Relaxed structures from a DFT study of an O vacancy near the interface of amorphous Al2O3 on amorphous InGa3Zn2O8

They can include metastable forms and reference structures, such as a clean host or a free molecule. Learned potentials proposed many of the starting structures, and made any amorphous part.

A periodic cell (Al52Ga30In10O157Zn20, charge +2), relaxed in r2SCAN:
269
Lattice="11 0 0 0 11 0 0 0 25.3497" pbc="T T T"
Ga 8.396 3.902 0.281
O 7.81 9.338 0.278
O 0.275 9.94 0.272
In 2.486 3.918 0.415
Zn 7.133 0.193 0.483
Zn 3.594 0.819 0.514
O 5.892 7.101 0.842
Ga 9.581 9.114 0.927
Ga 5.515 5.061 0.954
Ga 3.219 7.318 1.015
O 3.689 5.513 1.098
O 5.788 3.076 1.209
O 8.895 5.499 1.204
In 10.898 6.198 1.207
O 1.419 7.767 1.226
O 3.34 10.148 1.446
O 0.402 1.01 1.743
O 3.018 2.316 1.667
O 9.028 2.853 1.666
Zn 10.959 2.909 1.717
Zn 1.505 9.869 1.854
O 9.005 10.547 2.146
O 6.022 0.188 2.166
O 0.807 4.534 2.338
O 9.845 7.808 2.371
Ga 6.021 2.009 2.649
Ga 5.721 7.245 2.698
O 4.004 7.95 2.673
O 5.931 5.399 2.801
Ga 4.336 10.17 2.942
Zn 8.383 6.322 2.955
Ga 10.305 0.418 3.118
Ga 2.899 2 3.449
Zn 8.683 3.518 3.416
O 7.237 7.885 3.412
In 7.441 9.947 3.412
O 0.467 9.881 3.559
O 3.05 0.195 3.937
O 7.334 2.139 3.904
O 4.691 2.447 3.924
O 1.125 6.83 3.942
Ga 10.811 8.126 3.931
Ga 1.343 4.833 4.074
Zn 4.906 4.579 4.173
Zn 2.953 7.159 4.246
O 10.004 1.802 4.308
O 5.534 9.936 4.301
O 8.632 5.095 4.429
O 1.78 2.858 4.564
O 3.143 5.168 4.685
Zn 1.681 10.571 4.989
O 8.689 10.563 4.98
Ga 8.305 1.373 5.329
O 4.357 7.693 5.376
O 10.064 7.958 5.574
Ga 5.481 2.265 5.665
O 5.944 4.043 5.72
O 0.544 4.666 5.772
Zn 10.721 2.873 5.86
Ga 5.22 9.174 5.932
O 6.661 1.012 6.279
In 7.659 4.962 6.391
In 2.478 3.841 6.514
Zn 10.727 6.276 6.536
O 0.758 10.295 6.53
O 8.843 2.691 6.567
In 8.914 9.316 6.657
O 3.977 2.334 6.761
Zn 4.331 6.508 6.796
O 6.83 9.028 6.975
O 4.554 10.394 7.125
O 0.985 2.441 7.444
O 1.328 7.064 7.38
O 9.147 5.815 7.465
O 6.092 6.153 7.551
Ga 0.827 8.761 7.655
Zn 1.547 0.558 7.78
O 3.525 5.112 7.827
Ga 6.402 10.739 7.806
O 8.472 10.98 8.158
O 4.047 7.966 8.361
O 10.08 8.822 8.364
Ga 4.399 1.897 8.495
In 8.01 2.219 8.495
O 7.106 4.091 8.683
O 6.098 1.3 8.845
Ga 5.345 4.807 8.818
Ga 3.773 9.761 8.803
Zn 2.603 6.658 8.864
O 1.857 9.615 8.871
O 3.164 0.677 8.978
In 6.065 7.723 9.035
Ga 0.326 2.75 9.181
Zn 8.793 5.162 9.241
O 9.607 3.261 9.533
O 5.718 9.826 9.515
O 0.135 0.868 9.621
O 4.444 3.312 9.65
O 1.555 3.96 9.844
Ga 9.502 10.902 9.785
O 7.838 7.28 9.948
Ga 9.559 7.9 9.884
O 5.04 6.11 10.112
O 10.113 6.227 10.322
Zn 1.792 0.036 10.375
O 8.221 1.06 10.566
Zn 6.326 0.339 10.673
O 2.033 6.897 10.692
Ga 3.039 3.35 10.827
O 9.825 9.46 10.952
O 3.052 9.777 11.185
In 0.7 5.36 11.267
O 2.385 1.727 11.46
In 9.171 2.604 11.709
Zn 7.874 6.336 11.758
Ga 4.499 6.282 11.855
Ga 2.236 8.296 11.898
O 5.278 1.075 12.09
O 0 3.513 12.122
O 8.203 4.473 12.117
O 3.489 4.643 12.083
O 6.123 6.964 12.414
Zn 3.645 0.172 12.456
O 10.279 1.019 12.803
Ga 1.043 1.551 12.778
Ga 9.893 9.135 12.843
O 3.533 7.475 12.964
O 8.544 7.866 12.955
O 0.669 8.359 12.993
O 0.633 5.663 13.337
O 1.961 0.02 13.429
Ga 6.179 1.897 13.432
O 8.029 2.124 13.61
Ga 6.79 8.274 13.562
O 5.989 3.712 13.662
Zn 4.085 4.087 13.795
Al 7.835 4.115 13.82
O 6.6 10.072 13.762
Al 0.179 4.07 13.916
O 1.404 2.772 14.04
Al 0.728 7.099 14.292
O 9.727 10.027 14.447
Ga 9.454 0.937 14.586
O 9.531 4.024 14.601
O 7.517 5.631 14.783
Al 3.779 7.52 14.808
O 4.223 5.714 14.993
O 5.537 1.385 15.134
O 5.788 7.633 15.086
O 3.415 9.325 15.064
Al 2.039 10.479 15.089
O 2.129 6.845 15.272
Al 6.501 10.864 15.307
O 10.365 7.301 15.353
O 3.324 3.442 15.534
Al 5.895 5.805 15.611
Al 8.802 6.51 15.725
Al 1.535 2.516 15.814
O 0.861 4.313 15.829
Al 2.563 5.162 15.849
O 8.089 0.392 15.911
O 10.571 1.916 15.881
O 2.346 0.946 16.017
Al 9.984 9.011 15.964
O 0.735 9.66 16.009
O 8.289 8.23 16.073
Al 4.834 2.718 16.183
Al 9.836 3.57 16.382
O 5.86 4.147 16.477
O 5.783 9.828 16.51
Al 6.622 8.23 16.729
Al 4.115 9.383 16.708
O 9.046 5.203 16.938
O 8.151 2.895 16.97
O 4.121 7.671 17.005
O 6.734 6.39 17.179
Al 7.37 4.452 17.368
Al 8.046 1.231 17.473
O 2.657 5.322 17.597
O 4.392 1.967 17.672
O 1.643 2.584 17.744
Al 1.232 9.638 17.734
O 2.987 10.21 17.659
Al 2.776 1.037 17.895
Al 2.956 6.995 18.139
O 10.271 9.137 18.06
O 10.422 3.493 18.18
O 1.493 7.978 18.226
O 6.618 0.649 18.333
Al 1.293 4.351 18.341
O 0.997 0.226 18.547
O 9.449 0.831 18.474
Al 0.015 1.818 18.499
O 6.933 8.569 18.454
O 0.226 5.748 18.603
Al 9.559 5.086 18.935
Al 7.346 6.87 18.922
Al 10.851 7.461 18.935
O 7.594 4.818 19.09
O 9.094 6.898 19.07
Al 5.221 1.594 19.218
Al 9.54 10.252 19.314
Al 6.473 10.101 19.356
O 3.482 0.961 19.672
O 4.839 9.377 19.683
O 3.57 6.814 19.769
O 6.036 2.966 20.128
O 1.995 4.25 20.063
O 6.09 6.502 20.136
O 0.57 1.911 20.212
O 8.047 10.069 20.215
Al 1.081 0.158 20.429
Al 6.258 4.748 20.524
O 5.826 0.512 20.638
O 2.203 9.741 20.586
O 9.865 4.724 20.665
O 0.273 7.524 20.666
Al 5.001 7.861 20.663
O 10.535 10.327 20.736
Al 3.86 10.496 20.65
Al 3.038 5.511 20.812
Al 1.393 3.034 21.227
O 4.476 4.671 21.446
Al 6.664 1.884 21.461
Al 0.131 5.846 21.491
Al 1.815 8.152 21.523
O 6.289 8.646 21.724
O 1.876 6.243 21.912
O 3.674 8.146 21.918
Al 7.712 9.576 21.879
O 8.346 2.349 21.986
O 7.29 4.876 22.043
Al 8.985 4.203 22.145
O 1.095 0.423 22.224
O 2.787 2.473 22.238
O 0.467 3.943 22.386
O 3.993 10.918 22.467
Al 10.723 10.199 22.55
Al 4.218 3.419 22.674
O 9.202 9.067 22.703
O 5.719 2.492 22.841
O 9.929 6.031 22.783
O 7.222 0.065 22.89
Al 2.562 0.842 22.984
O 0.899 8.85 23.029
Al 5.475 10.714 23.438
Al 8.531 1.346 23.468
Al 6.678 5.725 23.47
Al 9.359 7.48 23.509
Al 4.26 7.885 23.525
O 5.13 6.41 23.642
O 10.054 0.5 23.853
O 9.311 3.806 23.974
O 7.704 7.078 23.997
Al 0.076 4.022 24.061
O 5.419 9.112 24.225
O 4.115 3.462 24.455
O 2.125 0.625 24.637
Al 5.825 2.591 24.727
O 2.901 7.992 24.652
O 6.697 4.51 24.846
Al 1.084 8.436 24.774
O 5.277 0.806 24.853
O 7.607 1.899 24.886
O 0.966 5.22 24.996
O 10.31 7.744 24.995
Al 6.684 8.127 24.998
O 0.559 2.662 25.106
Al 0.422 0.804 25.191

A periodic cell (Al52Ga30In10O157Zn20, charge +1, net moment 1 μB), relaxed in r2SCAN:
269
Lattice="11 0 0 0 11 0 0 0 25.3497" pbc="T T T"
Ga 8.364 3.849 0.277
O 7.804 9.383 0.283
O 0.229 9.956 0.283
Zn 3.548 0.896 0.549
In 2.494 4.003 0.489
Zn 7.136 0.231 0.579
Ga 5.558 5.238 1.039
O 6.003 7.106 1.024
Ga 9.552 9.134 0.954
Ga 3.196 7.401 1.121
O 8.875 5.439 1.213
O 3.693 5.591 1.156
In 10.864 6.194 1.199
O 5.771 3.126 1.27
O 1.368 7.782 1.254
O 3.28 10.251 1.464
O 2.966 2.371 1.722
O 9.028 2.797 1.65
Zn 10.963 2.899 1.746
O 0.385 0.991 1.797
Zn 1.471 9.923 1.878
O 8.964 10.529 2.22
O 6.021 0.192 2.257
O 0.807 4.542 2.336
O 9.791 7.783 2.349
O 4.018 8.125 2.644
Ga 5.952 2.016 2.684
O 5.844 5.42 2.939
Zn 8.259 6.346 2.865
Ga 4.274 10.082 2.982
Ga 10.29 0.384 3.186
Ga 5.534 7.251 3.196
Zn 8.667 3.535 3.345
Ga 2.769 1.912 3.478
O 7.223 7.846 3.536
In 7.378 9.902 3.493
O 0.419 9.845 3.572
Ga 10.779 8.084 3.89
O 3.038 0.165 3.989
O 7.243 2.273 3.955
O 4.589 2.446 3.96
O 1.094 6.797 3.998
Zn 4.692 4.475 4.066
Ga 1.309 4.857 4.088
O 9.937 1.828 4.306
O 8.64 5.106 4.359
O 5.467 9.808 4.388
O 1.703 2.875 4.572
O 3.065 5.161 4.871
Zn 1.935 9.915 4.916
O 8.639 10.621 5.024
O 4.697 7.324 5.135
Zn 2.604 7.257 5.182
Ga 8.255 1.441 5.302
O 10.047 7.999 5.556
Ga 5.383 2.298 5.682
Zn 10.749 2.845 5.807
O 5.826 4.111 5.776
O 0.486 4.685 5.8
Ga 5.117 8.925 6.022
O 6.629 1.101 6.285
In 7.79 4.884 6.284
Zn 4.803 5.891 6.406
Zn 10.737 6.354 6.503
O 1.042 10.389 6.533
O 8.784 2.775 6.562
In 2.395 3.93 6.603
In 8.947 9.353 6.669
O 3.847 2.269 6.804
O 1.545 7.177 7.047
O 6.854 9.021 6.99
O 4.561 10.434 7.005
Zn 2.124 0.805 7.208
O 0.997 2.436 7.406
O 9.208 5.774 7.46
O 6.317 6.027 7.584
Ga 0.976 8.855 7.588
Ga 6.38 10.766 7.694
O 3.654 5.122 7.795
O 4.288 8.021 7.88
O 8.5 10.976 8.169
O 10.223 8.766 8.286
In 8.013 2.216 8.513
Ga 4.409 1.914 8.561
Zn 2.887 6.791 8.704
Ga 3.867 9.735 8.669
O 6.096 1.275 8.824
O 3.162 0.634 8.899
Ga 5.436 4.82 8.912
In 6.185 7.742 8.861
O 7.145 4.045 8.998
O 2.071 9.285 8.96
Ga 0.38 2.622 9.171
Zn 8.857 5.11 9.228
O 9.667 3.194 9.503
O 5.675 9.805 9.467
O 0.136 0.826 9.739
O 4.473 3.327 9.693
O 1.589 3.9 9.784
Ga 9.63 7.894 9.812
Ga 9.496 10.928 9.828
O 7.885 7.348 9.926
O 4.964 6.266 10
Zn 1.79 10.916 10.199
O 10.169 6.222 10.275
O 8.188 1.055 10.583
O 2.161 6.88 10.59
Zn 6.299 0.303 10.651
Ga 3.038 3.343 10.841
O 9.839 9.44 10.917
In 0.783 5.36 11.186
O 3.022 9.817 11.238
O 2.409 1.718 11.442
In 9.175 2.632 11.677
Zn 7.875 6.36 11.708
Ga 4.462 6.346 11.782
Ga 2.231 8.296 11.831
O 3.508 4.676 12.046
O 5.278 1.073 12.074
O 0.018 3.532 12.07
O 8.22 4.505 12.105
Zn 3.603 0.219 12.443
O 6.107 6.955 12.375
Ga 1.039 1.546 12.734
O 10.261 1.052 12.786
Ga 9.886 9.118 12.808
O 3.509 7.487 12.944
O 8.526 7.864 12.937
O 0.657 8.338 12.931
O 0.682 5.658 13.275
Ga 6.176 1.912 13.407
O 1.929 0.042 13.45
Ga 6.769 8.269 13.532
O 8.024 2.15 13.599
O 5.987 3.727 13.637
O 6.598 10.068 13.749
Zn 4.094 4.134 13.773
Al 7.836 4.133 13.799
Al 0.183 4.078 13.861
O 1.389 2.771 14.012
Al 0.734 7.09 14.239
O 9.728 10.031 14.406
Ga 9.45 0.952 14.56
O 9.54 4.055 14.576
O 7.508 5.641 14.773
Al 3.762 7.532 14.785
O 4.215 5.733 14.993
O 5.535 1.397 15.115
O 5.783 7.644 15.072
O 3.4 9.329 15.068
Al 2.028 10.494 15.096
O 2.115 6.854 15.253
O 10.362 7.305 15.293
Al 6.494 10.871 15.288
O 3.319 3.457 15.511
Al 5.889 5.819 15.609
Al 8.806 6.511 15.699
Al 1.523 2.527 15.792
O 0.855 4.322 15.81
Al 2.551 5.173 15.844
O 8.087 0.396 15.895
O 10.563 1.929 15.862
Al 9.983 9.014 15.918
O 2.339 0.962 16.022
O 0.715 9.676 16.015
O 8.299 8.232 16.069
Al 4.826 2.728 16.167
Al 9.844 3.588 16.364
O 5.857 4.157 16.466
O 5.777 9.836 16.498
Al 6.627 8.243 16.722
Al 4.107 9.386 16.708
O 9.042 5.215 16.922
O 8.152 2.903 16.956
O 4.117 7.677 17.017
O 6.726 6.405 17.173
Al 7.369 4.458 17.36
Al 8.046 1.237 17.462
O 2.644 5.335 17.594
O 4.39 1.981 17.663
O 1.633 2.599 17.741
Al 1.213 9.647 17.744
O 2.976 10.218 17.653
Al 2.768 1.048 17.896
O 10.272 9.145 18.091
O 10.412 3.503 18.176
Al 2.951 7.006 18.152
O 1.486 7.986 18.229
O 6.617 0.661 18.336
Al 1.286 4.362 18.352
O 6.931 8.584 18.449
O 9.444 0.836 18.473
Al 0.01 1.829 18.506
O 0.996 0.239 18.557
O 0.213 5.758 18.609
Al 9.548 5.093 18.947
Al 7.331 6.878 18.923
Al 10.841 7.473 18.949
O 7.583 4.823 19.086
O 9.08 6.902 19.078
Al 5.214 1.612 19.217
Al 9.525 10.261 19.333
Al 6.464 10.11 19.362
O 3.478 0.976 19.667
O 4.836 9.384 19.708
O 3.545 6.828 19.79
O 1.983 4.264 20.075
O 6.066 6.507 20.126
O 0.563 1.924 20.218
O 6.009 2.982 20.151
O 8.03 10.084 20.238
Al 1.078 0.168 20.445
Al 6.234 4.762 20.548
O 5.795 0.526 20.641
O 2.217 9.763 20.616
O 9.85 4.728 20.677
O 0.268 7.538 20.677
Al 4.988 7.869 20.695
O 10.529 10.339 20.748
Al 3.88 10.531 20.678
Al 3.015 5.53 20.839
Al 1.376 3.049 21.241
Al 6.619 1.895 21.499
O 4.452 4.694 21.479
Al 0.107 5.864 21.517
Al 1.808 8.171 21.555
O 6.288 8.622 21.741
O 1.851 6.257 21.938
Al 7.681 9.589 21.908
O 8.304 2.365 22.004
O 3.668 8.139 21.962
O 7.257 4.908 22.068
O 1.081 0.44 22.236
O 2.772 2.481 22.242
Al 8.955 4.239 22.167
O 0.459 3.962 22.404
O 3.994 10.936 22.509
Al 10.704 10.213 22.57
Al 4.185 3.44 22.711
O 9.18 9.083 22.716
O 9.87 6.057 22.772
O 7.176 0.084 22.91
O 5.686 2.518 22.879
Al 2.546 0.854 23.008
O 0.886 8.868 23.051
Al 8.496 1.36 23.485
Al 6.65 5.745 23.518
Al 9.316 7.498 23.533
Al 5.45 10.731 23.532
Al 4.237 7.894 23.587
O 5.097 6.413 23.724
O 10.023 0.514 23.855
O 9.297 3.816 23.974
O 7.67 7.1 24.047
Al 0.067 3.992 24.084
O 5.41 9.111 24.284
O 4.06 3.466 24.487
O 2.093 0.642 24.653
O 2.879 8.02 24.708
Al 5.782 2.649 24.787
Al 1.063 8.448 24.807
O 5.26 0.846 24.921
O 7.582 1.928 24.909
O 6.665 4.519 24.88
O 0.945 5.212 25.001
O 10.289 7.747 25.001
O 0.509 2.645 25.138
Al 6.664 8.124 25.115
Al 0.391 0.808 25.215

A periodic cell (Al52Ga30In10O157Zn20), relaxed in r2SCAN:
269
Lattice="11 0 0 0 11 0 0 0 25.3497" pbc="T T T"
Ga 8.358 3.923 0.252
O 7.807 9.403 0.272
O 0.26 9.948 0.316
In 2.483 3.967 0.463
Zn 7.157 0.254 0.613
Zn 3.545 0.861 0.556
O 5.665 7.141 0.735
Ga 5.514 5.249 1.013
Ga 9.554 9.158 0.972
Ga 3.376 7.395 1.071
O 5.758 3.165 1.231
O 3.65 5.522 1.198
O 8.888 5.511 1.162
In 10.922 6.227 1.225
O 1.471 7.767 1.235
O 3.292 10.199 1.444
O 9.01 2.873 1.625
O 2.957 2.344 1.702
O 0.364 1.016 1.802
Zn 10.944 2.909 1.755
Zn 1.499 9.768 1.921
O 8.97 10.54 2.248
O 6.029 0.248 2.289
O 9.841 7.812 2.342
O 0.771 4.551 2.361
Ga 5.953 2.085 2.662
O 4.018 8.093 2.702
Zn 8.267 6.41 2.807
O 5.892 5.504 2.869
Ga 4.254 10.078 2.977
O 7.21 7.976 3.139
Ga 10.325 0.375 3.21
Zn 8.659 3.672 3.291
Ga 5.541 7.301 3.372
Ga 2.784 1.934 3.473
O 0.462 9.84 3.625
In 7.33 9.966 3.555
O 7.277 2.39 3.883
O 4.586 2.556 3.906
O 3.004 0.183 3.963
Zn 4.666 4.63 4.024
O 0.971 6.8 4.045
Ga 10.701 8.125 3.95
Ga 1.291 4.882 4.104
O 9.988 1.858 4.305
O 8.652 5.223 4.336
O 5.383 9.752 4.405
O 1.776 2.948 4.578
O 3.043 5.306 4.876
Zn 2.03 9.853 4.995
O 8.642 10.686 5.02
Ga 8.268 1.522 5.214
O 5.175 7.23 5.205
Zn 2.413 7.314 5.253
Ga 5.377 2.43 5.618
O 9.969 8.044 5.608
O 5.838 4.215 5.695
O 0.475 4.684 5.823
Ga 4.36 8.837 5.818
Zn 10.684 2.892 5.865
O 6.565 1.113 6.057
In 7.769 4.954 6.252
O 8.708 2.834 6.515
Zn 4.786 5.913 6.488
Zn 10.683 6.363 6.522
In 2.403 3.905 6.576
O 0.923 10.289 6.554
O 3.926 2.345 6.786
In 9.101 9.562 6.76
O 4.425 10.364 6.967
O 1.468 7.102 7.144
O 7.099 9.189 7.274
Ga 6.199 10.767 7.297
Zn 1.858 0.691 7.405
O 0.964 2.434 7.437
O 9.196 5.719 7.485
O 6.334 5.982 7.677
Ga 0.961 8.782 7.678
O 3.638 5.077 7.81
O 4.22 7.972 7.829
O 9.004 0.242 8.135
O 10.231 8.713 8.367
Ga 4.442 1.887 8.509
In 8.05 2.158 8.502
O 6.12 1.107 8.653
Ga 3.854 9.689 8.707
Zn 2.917 6.707 8.76
In 6.205 7.814 8.777
O 3.144 0.669 8.883
Ga 5.482 4.803 8.976
O 2.054 9.346 8.994
O 7.153 3.956 9.078
Ga 0.401 2.656 9.225
Zn 8.828 5.072 9.247
O 9.679 3.188 9.528
O 5.474 9.671 9.648
O 4.53 3.266 9.694
O 1.624 3.92 9.816
O 0.24 0.904 9.918
Ga 9.573 7.889 9.866
Ga 9.61 10.977 9.886
O 4.915 6.268 9.998
O 7.83 7.367 9.97
Zn 1.872 10.957 10.291
O 10.089 6.203 10.353
Zn 6.286 0.2 10.565
O 8.175 1.01 10.583
O 2.095 6.891 10.594
Ga 3.092 3.341 10.838
O 9.85 9.45 10.956
In 0.754 5.356 11.195
O 3.009 9.804 11.313
O 2.482 1.741 11.506
In 9.159 2.608 11.676
Zn 7.894 6.336 11.708
Ga 4.493 6.345 11.791
Ga 2.219 8.277 11.855
O 5.322 1.025 12.043
O 3.543 4.673 12.047
O 0.011 3.516 12.074
O 8.216 4.476 12.125
O 6.129 6.898 12.422
Zn 3.645 0.204 12.485
Ga 1.051 1.55 12.731
O 10.27 1.047 12.805
Ga 9.89 9.112 12.831
O 3.516 7.467 12.951
O 8.543 7.842 12.963
O 0.658 8.328 12.97
O 0.675 5.646 13.291
Ga 6.189 1.874 13.383
O 1.941 0.056 13.47
Ga 6.782 8.245 13.54
O 8.031 2.128 13.614
O 5.991 3.688 13.652
Zn 4.105 4.12 13.772
Al 7.832 4.106 13.814
O 6.607 10.04 13.764
Al 0.172 4.063 13.857
O 1.376 2.768 14.028
Al 0.732 7.074 14.261
O 9.731 10.022 14.43
Ga 9.458 0.942 14.571
O 9.542 4.036 14.589
O 7.511 5.617 14.787
Al 3.769 7.519 14.789
O 4.22 5.717 15.001
O 5.535 1.373 15.103
O 5.787 7.628 15.083
O 3.403 9.317 15.074
Al 2.032 10.486 15.104
O 2.123 6.838 15.262
O 10.367 7.291 15.323
Al 6.5 10.854 15.294
O 3.324 3.442 15.511
Al 5.892 5.805 15.616
Al 8.806 6.5 15.708
Al 1.523 2.517 15.801
O 0.86 4.311 15.84
Al 2.56 5.156 15.848
O 8.089 0.385 15.904
O 10.569 1.917 15.884
Al 9.988 9.004 15.939
O 2.343 0.955 16.032
O 0.721 9.666 16.024
O 8.3 8.22 16.079
Al 4.835 2.708 16.157
Al 9.85 3.579 16.373
O 5.86 4.14 16.47
O 5.78 9.822 16.504
Al 6.627 8.229 16.73
Al 4.111 9.376 16.716
O 9.045 5.204 16.929
O 8.156 2.89 16.959
O 4.12 7.667 17.02
O 6.729 6.389 17.179
Al 7.373 4.445 17.362
Al 8.046 1.225 17.468
O 2.653 5.324 17.598
O 4.402 1.965 17.658
O 1.64 2.591 17.749
O 2.977 10.212 17.654
Al 1.221 9.642 17.752
Al 2.777 1.043 17.9
Al 2.95 6.996 18.15
O 10.272 9.138 18.09
O 10.417 3.498 18.182
O 1.489 7.98 18.231
O 6.622 0.638 18.336
Al 1.278 4.359 18.337
O 9.45 0.833 18.473
Al 0.015 1.823 18.501
O 6.933 8.566 18.458
O 0.993 0.234 18.559
O 0.209 5.759 18.587
Al 9.552 5.088 18.948
Al 7.333 6.862 18.93
Al 10.842 7.466 18.951
O 7.595 4.808 19.085
O 9.082 6.896 19.084
Al 5.226 1.588 19.214
Al 9.536 10.262 19.332
Al 6.464 10.087 19.379
O 3.487 0.966 19.664
O 4.818 9.374 19.674
O 3.544 6.82 19.786
O 6.049 2.944 20.138
O 1.957 4.271 20.068
O 6.054 6.476 20.106
O 0.555 1.923 20.218
O 8.044 10.096 20.228
Al 1.067 0.171 20.449
Al 6.231 4.733 20.535
O 5.8 0.496 20.637
O 2.196 9.768 20.597
O 9.866 4.73 20.678
O 0.276 7.529 20.677
Al 4.99 7.856 20.667
Al 3.868 10.507 20.672
Al 3.017 5.515 20.825
O 10.526 10.334 20.756
Al 1.364 3.054 21.238
O 4.446 4.626 21.398
Al 6.645 1.856 21.496
Al 0.118 5.863 21.534
Al 1.812 8.178 21.549
O 6.323 8.617 21.652
O 1.873 6.261 21.937
O 3.668 8.206 21.917
Al 7.695 9.593 21.895
O 8.326 2.358 22.001
O 7.269 4.895 22.045
O 1.072 0.443 22.238
O 2.759 2.484 22.234
Al 8.958 4.227 22.154
O 0.463 3.974 22.409
O 3.986 10.961 22.493
Al 10.709 10.212 22.585
Al 4.192 3.426 22.681
O 9.183 9.086 22.724
O 9.872 6.067 22.778
O 7.183 0.105 22.877
O 5.69 2.495 22.86
Al 2.537 0.862 23.006
O 0.9 8.87 23.055
O 5.068 6.38 23.446
Al 8.512 1.37 23.497
Al 6.646 5.766 23.471
Al 4.26 7.891 23.524
Al 5.449 10.778 23.508
Al 9.322 7.503 23.556
O 10.028 0.506 23.879
O 9.298 3.808 23.96
O 7.655 7.12 24.043
Al 0.065 3.993 24.09
O 5.433 9.135 24.181
O 4.066 3.471 24.454
O 2.097 0.638 24.651
O 2.925 8 24.668
Al 5.781 2.654 24.77
O 6.66 4.555 24.847
Al 1.109 8.438 24.813
O 5.256 0.851 24.924
O 7.575 1.93 24.904
O 0.94 5.21 25.005
O 10.312 7.76 25.009
O 0.523 2.645 25.137
Al 6.648 8.177 25.081
Al 0.409 0.798 25.255
